Relaxed surfaces of ZnSc2Se4 (Fd-3m)

Miller indices refer to the conventional cell with roughly a = 11.0 Å. A slab's termination, or an adsorbate's site, needn't be the most stable one. Unless it was free, the lattice is the bulk crystal's, which may come from another functional.

A (310) slab (24 Sc, 48 Se and 12 Zn atoms), relaxed in r2SCAN with the first 28 atoms held:
84
Lattice="11.0004 0 0 0 17.3931 0 0 0 24.5597" pbc="T T F"
Se 10.951 0.838 10.929
Se 5.549 9.535 10.929
Sc 8.25 0.87 10.991
Zn 9.625 5.218 10.991
Sc 8.25 9.566 10.991
Zn 6.875 13.914 10.991
Se 5.549 0.901 11.053
Se 10.951 9.597 11.053
Se 2.799 3.541 11.829
Se 2.701 12.238 11.829
Se 8.201 3.416 11.892
Sc 5.5 3.479 11.861
Se 8.3 12.113 11.892
Sc 0 12.175 11.861
Zn 1.375 1.739 12.73
Sc 2.75 6.088 12.73
Se 5.451 6.056 12.668
Zn 4.125 10.436 12.73
Se 0.049 14.753 12.668
Sc 2.75 14.784 12.73
Se 0.049 6.119 12.793
Se 5.451 14.815 12.793
Sc 5.5 0 13.6
Se 8.201 0.062 13.569
Se 2.701 8.634 13.631
Sc 0 8.697 13.6
Se 8.3 8.759 13.569
Se 2.799 17.331 13.631
Se 5.55 0.023 7.243
Se 10.95 8.72 7.243
Se 5.815 7.996 7.498
Se 10.686 16.693 7.498
Sc 8.378 8.219 7.797
Sc 8.122 16.916 7.797
Se 2.596 1.904 8.169
Se 2.904 10.601 8.169
Zn 5.949 2.088 8.431
Zn 10.552 10.785 8.431
Se 8.397 1.974 8.479
Se 8.103 10.67 8.479
Sc 0.055 1.775 8.556
Sc 5.446 10.472 8.556
Zn 3.96 0.056 9.133
Se 10.994 4.404 9.05
Zn 1.54 8.753 9.133
Se 5.507 13.101 9.05
Se 5.296 4.304 9.173
Se 0.204 13 9.173
Sc 2.568 4.234 9.367
Sc 2.932 12.93 9.367
Sc 5.508 6.942 10.013
Sc 10.992 15.639 10.013
Se 2.805 6.874 10.058
Se 8.23 7.023 10.053
Se 2.696 15.571 10.058
Se 8.27 15.72 10.053
Se 5.484 2.583 14.411
Se 10.959 2.699 14.45
Se 0.016 11.279 14.411
Se 5.541 11.396 14.45
Zn 6.952 6.891 14.551
Zn 9.548 15.587 14.551
Sc 8.243 2.63 14.749
Sc 8.257 11.326 14.749
Sc 10.848 5.361 15.228
Sc 5.652 14.058 15.228
Se 2.578 5.206 15.356
Se 2.922 13.903 15.356
Se 8.299 5.154 15.522
Se 8.202 13.851 15.522
Zn 3.526 3.006 15.765
Zn 1.974 11.702 15.765
Se 0.118 7.791 16.119
Sc 2.745 7.846 16.097
Sc 2.755 16.543 16.097
Se 5.383 16.487 16.119
Se 5.354 7.481 16.329
Se 0.147 16.177 16.329
Sc 10.959 1.291 16.638
Sc 5.541 9.987 16.638
Se 8.612 1.876 17.149
Se 7.889 10.572 17.149
Se 2.534 1.536 17.325
Se 2.966 10.233 17.325
